Relaxed structures from a DFT study of the reaction Si-O + H2 → Si-H + H-O of one molecule with one Si-O bond in amorphous HfSiO4

They can include metastable forms, forms that only their symmetry keeps from distorting, and reference structures, such as a clean host or a free molecule. Many lattices were held, and may come from another functional. Learned potentials proposed many of the starting structures, and made any amorphous part.

A cell of the film after the reaction (2 H, 18 Hf, 72 O and 18 Si atoms), relaxed in r2SCAN+rVV10:
110
Lattice="11.2157 -0.1662 -0.1465 -0.1664 11.2739 -0.4924 -0.1392 -0.4889 11.7162" pbc="T T T"
O 2.477 9.589 -0.383
O -0.008 6.532 -0.14
O 6.971 9.105 -0.127
Si 8.119 10.333 -0.139
Si 9.238 3.077 -0.014
O 8.573 6.953 0.106
Si 2.293 2.23 0.174
O 1.257 3.442 0.175
O 7.695 3.425 0.42
O 5.74 5.027 0.401
Hf 6.182 7.224 0.379
O 9.563 10.121 0.527
Hf 0.227 4.891 0.921
O 7.61 0.358 0.993
O 4.663 8.099 1.109
O 0.901 8.458 1.113
O 10.083 2.922 1.376
Hf 2.944 9.076 1.516
O 2.492 1.771 1.728
Si 8.776 6.792 1.707
Hf 5.81 0.597 1.765
O 3.827 10.938 1.782
Hf 10.823 9.48 1.869
O 5.682 2.489 1.974
O 9.884 5.621 2.125
O 1.57 5.665 2.122
O 7.229 6.38 2.106
Hf 6.287 4.296 2.323
O 1.44 10.65 2.251
O 9.374 8.086 2.481
Si 2.718 0.602 2.791
O 2.668 7.956 3.118
O 8.066 3.871 3.241
Hf 9.905 2.422 3.388
Si 1.858 6.617 3.387
O 4.829 4.757 3.493
O 6.253 0.079 3.633
O 0.063 1.31 3.801
Si 10.411 5.599 3.754
H 8.222 4.602 3.873
O 10.654 9.801 3.864
O 10.877 4.102 3.956
O 0.327 6.974 3.959
O 8.566 1.174 4.071
O 2.81 0.98 4.33
O 2.576 5.752 4.54
Si 7.144 0.826 4.734
O 9.264 6.253 4.653
Si 4.108 5.347 4.804
Hf 9.844 8.237 4.845
Hf 1.144 0.141 5.108
H 6.787 4.77 5.071
O 8.024 8.799 5.114
O 6.462 2.243 5.199
O 4.993 6.666 5.18
O 1.679 9.648 5.323
Si 7.107 3.563 5.845
O 8.764 3.461 5.931
O 5.497 9.189 5.895
Si 7.043 9.686 6.033
O 7.309 -0.043 6.109
O 4.048 4.331 6.061
Si 4.901 7.764 6.343
O 0.647 6.838 6.678
O 10.43 8.779 6.725
O 1.026 1.087 6.779
O 3.418 7.809 6.981
Hf 1.483 8.694 6.966
O -0.122 4.276 7.203
O 6.583 3.887 7.319
Si 9.549 3.685 7.358
Si 3.539 4.25 7.597
O 5.835 7.245 7.613
O 7.497 9.421 7.599
Si 0.688 5.607 7.698
O 2.315 5.338 7.913
O 3.089 2.81 8.025
O 1.79 10.448 8.043
O 9.334 2.296 8.162
O 8.885 4.943 8.189
Hf 6.724 5.489 8.434
Hf 1.927 1.263 8.497
Hf 9.467 9.206 8.477
O 4.619 5.045 8.553
O 10.188 -0.218 8.858
O 1.986 8.193 9.005
Hf 3.689 6.905 9.097
O 8.039 7.149 9.071
Si 10.13 1.353 9.227
O 0.123 5.99 9.168
O 3.938 0.628 9.26
Hf 6.525 8.547 9.34
O 4.543 8.92 9.325
O 0.404 2.111 9.406
Hf 2.918 10.134 9.711
O 10.414 8.057 9.822
O 8.052 9.868 9.943
Hf 9.503 5.878 10.037
O 7.249 4.606 10.131
O 5.636 6.742 10.109
O 5.84 2.353 10.275
Si 4.585 1.359 10.556
O 9.298 1.395 10.655
O 2.721 6.396 10.685
Hf 1.029 7.491 10.744
O 1.885 0.453 10.93
O 9.692 3.944 11.03
Si 6.467 3.591 11.082
O 3.547 2.363 11.304
O 4.818 0.039 11.508

A cell of the film with the gas or its products, at a minimum along the reaction's path (2 H, 18 Hf, 72 O and 18 Si atoms), relaxed in r2SCAN+rVV10:
110
Lattice="11.2157 -0.1662 -0.1465 -0.1664 11.2739 -0.4924 -0.1392 -0.4889 11.7162" pbc="T T T"
O 2.519 9.446 -0.345
O -0.042 6.46 -0.076
O 6.931 9.072 -0.075
Si 8.008 10.355 -0.094
O 8.46 6.824 0.036
Si 9.136 3.084 0.059
Si 2.158 2.163 0.389
O 1.02 3.285 0.437
O 7.587 3.493 0.388
O 5.699 5.114 0.366
Hf 6.055 7.241 0.382
O 9.513 10.236 0.447
O 7.472 0.327 1.105
Hf 0.103 4.865 1.081
O 0.878 8.445 1.134
O 4.551 8.076 1.179
O 9.828 2.978 1.542
Si 8.666 6.818 1.644
Hf 2.876 9.086 1.595
Hf 10.716 9.486 1.778
Hf 5.707 0.692 1.88
O 3.765 10.931 1.874
O 2.541 1.851 1.961
O 5.665 2.595 2.009
O 1.526 5.724 2.124
O 7.129 6.45 2.1
O 9.705 5.645 2.194
O 9.29 8.139 2.282
O 1.325 10.706 2.265
Hf 6.265 4.405 2.375
Si 2.668 0.58 2.917
O 2.603 8.005 3.227
Si 1.78 6.655 3.412
O 4.766 4.824 3.481
Hf 9.799 2.548 3.579
O 10.413 9.976 3.701
O 6.061 0.297 3.8
O 7.68 4.043 3.806
Si 10.257 5.743 3.811
O 0.016 1.523 3.937
O 0.244 7.067 3.92
O 10.803 4.265 3.964
O 8.437 1.261 4.128
O 2.724 0.814 4.492
O 2.481 5.756 4.552
Si 4.021 5.364 4.8
O 9.269 6.5 4.789
Si 7.046 0.933 4.89
Hf 10.089 8.395 4.981
Hf 0.926 0.143 5.089
O 4.883 6.677 5.207
O 8.24 8.984 5.184
O 1.03 9.48 5.347
Si 7.439 3.709 5.408
O 6.527 2.375 5.494
O 5.597 9.155 5.805
O 8.996 3.373 5.9
O 3.969 4.272 5.987
Si 7.119 9.704 6.061
O 7.253 0.002 6.207
Si 4.873 7.821 6.318
O 6.857 4.832 6.389
O 0.655 6.81 6.73
O 0.874 1.039 6.798
O 3.384 7.977 6.938
O 10.405 8.698 6.972
Hf 1.419 8.673 7.084
O 0.005 4.201 7.283
Si 9.666 3.61 7.392
Si 3.564 4.235 7.545
O 5.727 7.306 7.647
O 7.471 9.382 7.641
Si 0.74 5.581 7.751
O 2.392 5.376 7.917
O 3.044 2.819 7.986
O 1.749 10.457 8.097
O 9.427 2.241 8.22
O 8.94 4.854 8.184
Hf 6.805 5.556 8.227
Hf 1.881 1.271 8.438
O 4.739 4.99 8.406
H 6.819 0.803 8.498
Hf 9.396 9.132 8.631
O 10.141 -0.285 9.006
O 8.017 7.132 9.023
Hf 3.7 6.893 9.071
O 1.946 8.154 9.059
H 7.045 0.589 9.174
O 0.166 5.93 9.223
O 3.761 0.677 9.392
Si 10.131 1.285 9.35
Hf 6.436 8.555 9.356
O 4.483 8.975 9.361
O 0.441 1.98 9.554
Hf 2.829 10.15 9.827
O 7.144 4.5 9.911
O 10.361 7.931 9.945
O 7.906 9.901 9.986
Hf 9.494 5.831 10.056
O 5.586 6.761 10.099
O 5.619 2.425 10.342
O 2.758 6.299 10.637
Si 4.404 1.424 10.686
O 9.263 1.385 10.757
Hf 1.052 7.372 10.805
Si 6.37 3.66 11.028
O 9.649 3.915 11.094
O 1.808 0.279 11.302
O 3.313 2.387 11.403
O 4.702 0.11 11.622

A cell of the film with the gas or its products, at a minimum along the reaction's path (2 H, 18 Hf, 72 O and 18 Si atoms), relaxed in r2SCAN+rVV10:
110
Lattice="11.2157 -0.1662 -0.1465 -0.1664 11.2739 -0.4924 -0.1392 -0.4889 11.7162" pbc="T T T"
O 2.379 9.518 -0.334
O 0.017 6.406 -0.111
O 6.914 9.058 -0.132
Si 8.051 10.294 -0.108
O 4.795 0.208 -0.022
Si 9.179 3 -0.021
O 7.573 3.324 0.128
Si 2.505 2.247 0.186
O 1.47 3.473 0.247
O 8.739 7.118 0.182
O 5.721 5.06 0.367
Hf 6.12 7.23 0.351
O 9.484 10.117 0.592
Hf 0.213 4.792 0.972
O 7.494 0.28 1.06
O 4.575 8.022 1.116
O 0.828 8.397 1.163
O 9.89 2.893 1.462
Hf 2.885 9.02 1.559
O 2.692 1.739 1.732
Si 8.749 6.831 1.756
Hf 5.74 0.582 1.895
Hf 10.77 9.45 1.899
O 3.79 10.825 1.924
O 5.757 2.499 2.021
O 7.184 6.385 2.041
O 9.768 5.594 2.198
O 1.489 5.652 2.175
O 1.343 10.699 2.204
Hf 6.182 4.356 2.393
O 9.306 8.099 2.604
Si 2.697 0.557 2.813
O 2.575 7.95 3.178
Si 1.742 6.618 3.435
Hf 9.822 2.427 3.531
O 4.661 4.737 3.476
O 6.083 0.164 3.793
O 7.566 4.07 3.825
Si 10.275 5.615 3.828
O 10.649 9.826 3.89
O -0.018 1.37 3.957
O 10.787 4.128 3.995
O 0.218 6.983 3.987
O 8.398 1.228 4.115
O 2.751 0.976 4.343
O 2.45 5.757 4.592
Si 3.966 5.292 4.824
O 9.21 6.31 4.787
Si 7.006 0.901 4.878
Hf 9.779 8.273 4.874
O 7.984 8.9 5.136
Hf 1.129 0.147 5.179
O 4.887 6.574 5.225
O 6.433 2.337 5.424
Si 7.345 3.682 5.415
O 1.655 9.657 5.379
O 8.885 3.324 5.901
O 5.444 9.139 5.868
O 3.826 4.165 5.979
Si 6.961 9.706 6.075
O 7.182 -0.004 6.217
Si 4.86 7.717 6.349
O 6.751 4.742 6.466
O 0.633 6.797 6.712
O 1.158 1.116 6.846
O 10.406 8.742 6.766
O 3.379 7.779 7.004
Hf 1.429 8.667 7.003
O -0.148 4.214 7.251
Si 9.547 3.557 7.389
Si 3.46 4.213 7.547
O 5.843 7.267 7.607
O 7.422 9.446 7.634
Si 0.623 5.567 7.728
O 2.23 5.237 7.957
O 1.736 10.418 8.103
O 9.364 2.149 8.168
O 3.283 2.789 8.222
O 8.777 4.72 8.253
O 4.603 5.139 8.27
Hf 6.731 5.468 8.321
Hf 9.419 9.114 8.521
Hf 2.019 1.222 8.589
O 10.209 -0.324 8.915
O 8.047 7.152 8.974
O 1.93 8.14 9.03
Hf 3.651 6.869 9.071
O 0.023 5.963 9.175
O 4.016 0.428 9.304
Si 10.176 1.246 9.261
H 5.056 3.143 9.283
Hf 6.476 8.511 9.321
O 4.486 8.867 9.325
O 0.438 2.039 9.434
O 5.965 3.439 9.492
Hf 2.849 10.024 9.765
O 10.386 8.019 9.889
O 8.005 9.833 9.976
Hf 9.442 5.842 10.116
O 5.569 6.703 10.071
O 7.466 5.044 10.336
H 6.149 1.308 10.437
Si 4.747 0.975 10.648
O 9.365 1.301 10.703
O 2.692 6.327 10.66
Hf 0.988 7.404 10.78
O 1.977 0.506 10.931
Si 6.55 3.89 10.964
O 9.702 3.858 11.083
O 3.854 2.214 11.293

A cell of the film after the reaction (2 H, 18 Hf, 72 O and 18 Si atoms), relaxed in r2SCAN+rVV10:
110
Lattice="11.2157 -0.1662 -0.1465 -0.1664 11.2739 -0.4924 -0.1392 -0.4889 11.7162" pbc="T T T"
O 2.383 9.521 -0.312
Si 9.138 3.031 -0.069
O -0.041 6.438 -0.13
O 6.954 9.064 -0.102
Si 8.067 10.315 -0.086
O 4.657 0.245 0.033
O 8.547 6.897 0.071
O 7.55 3.394 0.165
Si 2.406 2.209 0.258
O 1.377 3.45 0.26
O 5.75 5.13 0.328
Hf 6.083 7.268 0.394
O 9.519 10.144 0.572
Hf 0.172 4.806 0.955
O 7.491 0.275 1.096
O 4.565 8.109 1.155
O 0.823 8.402 1.163
O 9.879 2.898 1.394
Hf 2.853 9.063 1.6
Si 8.703 6.787 1.682
O 2.488 1.721 1.817
Hf 5.705 0.571 1.881
Hf 10.754 9.438 1.91
O 5.724 2.49 2.008
O 3.751 10.871 1.99
O 9.743 5.578 2.143
O 1.489 5.671 2.114
O 7.152 6.404 2.083
Hf 6.234 4.335 2.328
O 1.333 10.652 2.306
O 9.295 8.067 2.474
Si 2.643 0.563 2.901
O 2.583 7.933 3.191
Si 1.757 6.593 3.403
Hf 9.833 2.418 3.461
O 4.777 4.766 3.481
O 7.674 3.991 3.709
O 6.08 0.172 3.792
Si 10.28 5.598 3.763
O -0.025 1.349 3.944
O 10.834 4.12 3.875
O 10.587 9.794 3.907
O 8.428 1.202 4.048
O 0.227 6.961 3.955
O 2.701 0.978 4.432
O 2.487 5.696 4.526
Si 7.057 0.881 4.841
Si 4.026 5.328 4.794
O 9.232 6.269 4.755
Hf 9.833 8.223 4.92
Hf 1.065 0.142 5.23
O 4.878 6.658 5.189
O 8.018 8.811 5.176
Si 7.45 3.666 5.313
O 6.534 2.332 5.411
O 1.608 9.645 5.391
O 9.002 3.343 5.803
O 5.476 9.197 5.863
O 3.946 4.238 5.991
Si 7.018 9.695 6.073
O 7.292 -0.029 6.171
O 6.851 4.788 6.297
Si 4.853 7.789 6.323
O 0.682 6.823 6.716
O 10.416 8.736 6.799
O 1.095 1.08 6.912
O 3.394 7.837 7.007
Hf 1.463 8.702 7.049
O 0.002 4.218 7.201
Si 9.671 3.602 7.289
Si 3.561 4.227 7.55
O 5.814 7.298 7.591
O 7.451 9.444 7.644
Si 0.732 5.584 7.72
O 2.376 5.329 7.942
O 9.401 2.227 8.103
O 8.931 4.844 8.075
Hf 6.86 5.572 8.106
O 1.813 10.438 8.136
O 3.207 2.821 8.173
O 4.774 4.999 8.373
Hf 9.434 9.152 8.537
Hf 2.008 1.241 8.642
O 10.201 -0.28 8.889
O 8.061 7.144 8.944
Hf 3.703 6.881 9.091
O 1.981 8.138 9.059
Si 10.158 1.298 9.222
O 0.12 5.924 9.18
O 4.522 8.904 9.331
O 4.025 0.55 9.397
H 4.788 3.295 9.436
Hf 6.488 8.53 9.359
O 0.417 2.085 9.453
Hf 2.91 10.093 9.841
O 5.507 2.849 9.931
O 7.309 4.706 9.925
O 10.394 7.981 9.861
Hf 9.467 5.801 10.025
O 8.02 9.844 9.994
O 5.606 6.757 10.111
O 9.273 1.347 10.623
Si 4.788 1.117 10.731
O 2.74 6.329 10.67
H 6.251 0.976 10.817
Hf 1.016 7.403 10.783
Si 6.433 3.804 10.911
O 1.895 0.503 10.95
O 9.666 3.879 11.015
O 3.759 2.197 11.494

A cell of the film with the gas or its products, at a minimum along the reaction's path (2 H, 18 Hf, 72 O and 18 Si atoms), relaxed in r2SCAN+rVV10:
110
Lattice="11.572 0.3556 0.354 0.3579 11.0321 -0.2844 0.3497 -0.2862 11.2527" pbc="T T T"
Hf 0.693 9.721 -0.174
O 1.28 0.501 0.048
Si 7.292 7.188 0.192
O 8.268 11.2 0.216
Hf 3.482 0.746 0.271
O 5.386 1.242 0.327
O 10.323 9.409 0.351
O 6.038 8.13 0.615
O 4.065 9.939 0.581
Si 6.956 1.491 0.66
O 11.512 3.956 0.82
O 2.746 4.357 0.972
Si 9.499 10.65 1.089
O 10.467 0.624 1.476
Si 11.141 5.427 1.512
O 8.023 6.938 1.622
Hf 0.34 1.635 1.718
O 1.385 9.306 1.651
O 2.471 1.765 1.788
O 0.817 5.781 1.933
O 7.102 1.979 2.206
O 7.378 4.538 2.248
Si 2.286 5.195 2.249
O 9.897 5.374 2.498
O 8.919 10.217 2.516
O 5.007 3.494 2.742
Si 8.336 5.756 2.657
O 3.38 6.234 2.856
Si 6.604 3.327 2.974
H 5.991 8.492 2.994
Si 0.944 9.811 3.114
Hf 3.521 2.403 3.316
O 0.624 0.429 3.421
O 11.354 3.291 3.387
O 2.179 4.144 3.502
O 4.391 0.641 3.558
H 6.354 8.632 3.63
O 11.072 9.533 3.771
Si 9.553 10.041 4.003
O 8.171 6.032 4.243
Si 3.37 6.27 4.491
O 1.795 9.585 4.494
O 6.89 3.33 4.557
Hf 0.517 3.526 4.747
O 8.815 8.81 4.748
O 2.269 2.204 4.955
O 1.866 6.711 4.955
O 4.203 7.588 5.049
Si 4.635 0.384 5.133
O 9.154 0.394 5.092
O 6.353 10.632 5.256
O 4.138 5.148 5.434
O 3.707 10.711 5.513
O 4.787 1.99 5.691
O 10.883 5.398 5.724
Hf 1.338 0.488 5.838
Hf 8.785 5.436 5.971
O 11.4 2.325 6.126
Hf 2.69 8.623 6.104
Si 8.353 8.41 6.244
O 6.831 7.859 6.275
O 8.82 3.461 6.376
Hf 6.589 3.126 6.507
O 1.605 4.376 6.463
Hf 3.27 3.207 6.615
Hf 0.597 6.214 6.559
Hf 5.294 6.73 6.629
O 0.648 8.28 6.629
Hf 9.565 1.522 6.7
Si 7.1 10.866 6.686
O 9.278 7.207 6.839
O 7.38 1.311 6.89
O 6.83 5.266 6.877
O 11.359 11.112 6.885
O 8.299 9.838 7.036
O 1.97 10.21 7.244
O 2.345 1.637 7.402
O 2.517 6.877 7.426
O 4.38 8.695 7.41
O 4.902 3.623 7.651
O 5.986 10.832 7.845
Si 11.771 9.939 7.993
O 4.818 6.245 8.516
Si 4.979 9.754 8.492
O 7.335 3.33 8.627
O 9.338 1.618 8.685
O 10.573 9.035 8.7
O 11.475 6.112 8.786
Hf 1.702 0.742 9.148
O 0.473 2.247 9.139
Hf 6.067 4.791 9.196
O 3.869 10.668 9.28
Hf 2.847 6.564 9.361
Si 8.603 2.767 9.519
O 12.194 10.654 9.501
O 5.71 8.897 9.643
O 9.613 4.013 9.801
O 2.269 4.636 9.776
Hf 11.509 4.367 10.016
O 1.289 7.739 9.999
Hf 10.621 7.647 10.056
O 3.034 2.105 10.318
O 4.805 4.011 10.402
O 8.728 7.551 10.439
O 7.079 5.631 10.626
Si 3.285 3.658 10.672
O 3.939 7.298 10.816
O 7.946 2.306 10.924
Si 5.102 8.396 11.09
O 11.169 5.99 11.406

A cell of the film with the gas or its products, at a minimum along the reaction's path (2 H, 18 Hf, 72 O and 18 Si atoms), relaxed in r2SCAN+rVV10:
110
Lattice="11.572 0.3556 0.354 0.3579 11.0321 -0.2844 0.3497 -0.2862 11.2527" pbc="T T T"
Hf 0.887 9.768 -0.1
O 1.197 0.666 0.037
Si 4.251 8.58 0.037
Si 7.499 7.36 0.082
H 7.161 8.778 0.052
O 8.34 11.173 0.222
Hf 3.395 0.734 0.26
O 10.432 9.415 0.348
O 3.185 9.817 0.276
O 5.353 0.952 0.479
Si 6.928 1.379 0.687
O 11.553 3.928 0.872
O 2.734 4.364 0.965
Si 9.591 10.636 1.088
O 5.137 8.343 1.361
O 10.497 0.659 1.519
Si 11.232 5.423 1.555
O 7.836 7.006 1.645
Hf 0.316 1.671 1.771
H 5.57 9.064 1.834
O 1.166 9.255 1.8
O 2.488 1.682 1.864
O 0.835 5.687 2.139
O 7.117 1.939 2.204
O 7.379 4.511 2.228
Si 2.343 5.132 2.306
O 9.847 5.469 2.323
O 8.999 10.21 2.517
Si 8.289 5.787 2.589
O 5.019 3.412 2.732
O 3.435 6.182 2.885
Si 6.623 3.294 2.969
Si 0.837 9.832 3.251
Hf 3.579 2.3 3.384
O 11.302 3.351 3.418
O 0.554 0.45 3.502
O 2.264 4.036 3.516
O 4.437 0.506 3.64
O 11.001 9.579 4.075
Si 9.466 10.089 4.068
O 8.199 6.028 4.191
Si 3.424 6.311 4.508
O 1.814 9.627 4.549
O 6.893 3.302 4.558
O 8.634 8.868 4.725
Hf 0.549 3.511 4.762
O 1.904 6.743 4.931
O 2.272 2.16 4.989
O 9.017 0.461 5.131
O 4.252 7.638 5.058
Si 4.651 0.355 5.239
O 4.181 5.19 5.457
O 6.345 10.633 5.455
O 3.72 10.699 5.622
O 4.775 2.002 5.673
O 10.915 5.388 5.741
Hf 1.324 0.505 5.883
Hf 8.81 5.45 5.923
O 11.389 2.343 6.171
Hf 2.736 8.668 6.151
Si 8.343 8.442 6.26
O 8.814 3.467 6.376
O 1.658 4.392 6.42
O 6.824 7.918 6.43
Hf 6.626 3.169 6.529
Hf 0.658 6.228 6.517
Hf 3.301 3.218 6.642
Hf 9.55 1.534 6.747
Hf 5.298 6.735 6.662
O 0.705 8.292 6.676
O 6.848 5.302 6.809
O 9.308 7.228 6.756
Si 7.141 10.856 6.861
O 11.341 11.118 6.919
O 7.326 1.345 7.069
O 8.412 9.871 7.061
O 1.958 10.245 7.28
O 2.368 1.669 7.431
O 2.593 6.864 7.357
O 4.394 8.686 7.518
O 4.947 3.627 7.682
Si 11.781 9.949 8.03
O 6.163 10.635 8.118
O 4.779 6.207 8.531
O 9.346 1.677 8.733
O 7.436 3.521 8.678
O 10.593 9.015 8.707
Si 4.975 9.689 8.656
O 11.716 6.108 8.818
O 0.488 2.282 9.104
Hf 1.686 0.757 9.153
O 0.636 10.301 9.188
O 3.879 10.756 9.235
Hf 6.067 4.857 9.297
Hf 2.796 6.462 9.302
Si 8.587 2.782 9.602
O 2.383 4.512 9.701
O 1.439 7.836 9.964
O 5.435 8.828 9.963
O 9.627 3.952 10.062
Hf 11.529 4.357 10.077
Hf 10.89 7.658 10.074
O 3.109 2.074 10.376
O 9.153 6.938 10.387
O 4.927 3.901 10.496
O 6.798 6.056 10.644
Si 3.374 3.634 10.698
O 7.744 2.211 10.871
O 3.81 6.951 10.927
O 11.547 6.012 11.434

A cell of the film after the reaction (2 H, 18 Hf, 72 O and 18 Si atoms), relaxed in r2SCAN+rVV10:
110
Lattice="11.572 0.3556 0.354 0.3579 11.0321 -0.2844 0.3497 -0.2862 11.2527" pbc="T T T"
Hf 0.891 9.765 -0.101
O 1.215 0.658 0.044
Si 4.226 8.528 0.013
Si 7.491 7.381 0.087
H 7.156 8.798 0.071
O 8.351 11.183 0.223
Hf 3.413 0.705 0.277
O 10.435 9.419 0.345
O 3.183 9.784 0.264
O 5.362 0.971 0.468
Si 6.937 1.385 0.692
O 11.565 3.939 0.871
O 2.758 4.359 0.971
Si 9.598 10.642 1.089
O 5.139 8.309 1.327
O 10.51 0.663 1.513
Si 11.247 5.437 1.551
O 7.832 6.992 1.643
Hf 0.332 1.672 1.767
O 1.167 9.254 1.803
O 2.501 1.687 1.866
H 4.806 7.642 1.948
O 0.862 5.714 2.115
O 7.118 1.936 2.213
O 7.414 4.499 2.24
Si 2.362 5.151 2.296
O 9.873 5.492 2.337
O 9.021 10.22 2.523
Si 8.308 5.789 2.592
O 5.037 3.441 2.743
O 3.469 6.213 2.871
Si 6.639 3.293 2.982
Si 0.844 9.837 3.252
Hf 3.59 2.325 3.377
O 11.346 3.369 3.41
O 0.561 0.455 3.501
O 2.291 4.087 3.533
O 4.454 0.555 3.656
O 11.012 9.587 4.09
Si 9.475 10.095 4.075
O 8.205 6.031 4.194
Si 3.421 6.297 4.514
O 1.83 9.633 4.543
O 6.904 3.301 4.572
O 8.648 8.868 4.729
Hf 0.564 3.524 4.768
O 1.896 6.725 4.905
O 2.289 2.178 4.986
O 9.023 0.465 5.142
O 4.253 7.627 5.05
Si 4.667 0.371 5.247
O 4.185 5.181 5.458
O 6.35 10.636 5.474
O 3.729 10.71 5.617
O 4.796 2.007 5.714
O 10.915 5.39 5.743
Hf 1.337 0.516 5.881
Hf 8.807 5.45 5.929
Hf 2.75 8.682 6.145
O 11.399 2.353 6.166
Si 8.356 8.441 6.263
O 8.821 3.471 6.387
O 1.662 4.402 6.428
O 6.839 7.909 6.432
Hf 6.627 3.163 6.545
Hf 0.654 6.243 6.505
Hf 3.308 3.226 6.65
Hf 5.3 6.739 6.667
O 0.716 8.305 6.66
Hf 9.56 1.542 6.754
O 6.846 5.303 6.818
O 9.324 7.227 6.76
Si 7.153 10.852 6.875
O 11.361 11.133 6.921
O 7.336 1.343 7.087
O 8.425 9.867 7.066
O 2.6 6.875 7.328
O 1.975 10.248 7.279
O 2.37 1.674 7.432
O 4.413 8.688 7.509
O 4.949 3.635 7.697
Si 11.797 9.956 8.027
O 6.187 10.616 8.14
O 4.756 6.201 8.526
O 9.356 1.687 8.738
O 7.438 3.527 8.689
O 10.608 9.019 8.698
Si 4.991 9.674 8.665
O 11.77 6.125 8.825
O 0.499 2.27 9.124
Hf 1.709 0.754 9.159
O 0.65 10.305 9.186
O 3.898 10.743 9.243
Hf 6.065 4.867 9.298
Hf 2.746 6.439 9.27
Si 8.597 2.793 9.608
O 2.386 4.48 9.7
O 1.431 7.844 9.95
O 5.435 8.792 9.968
O 9.644 3.965 10.052
Hf 11.55 4.355 10.077
Hf 10.886 7.667 10.073
O 3.131 2.056 10.39
O 9.145 6.955 10.387
O 4.939 3.901 10.501
O 6.793 6.071 10.643
Si 3.39 3.619 10.701
O 7.768 2.226 10.887
O 3.75 6.918 10.9
O 11.549 6.018 11.425
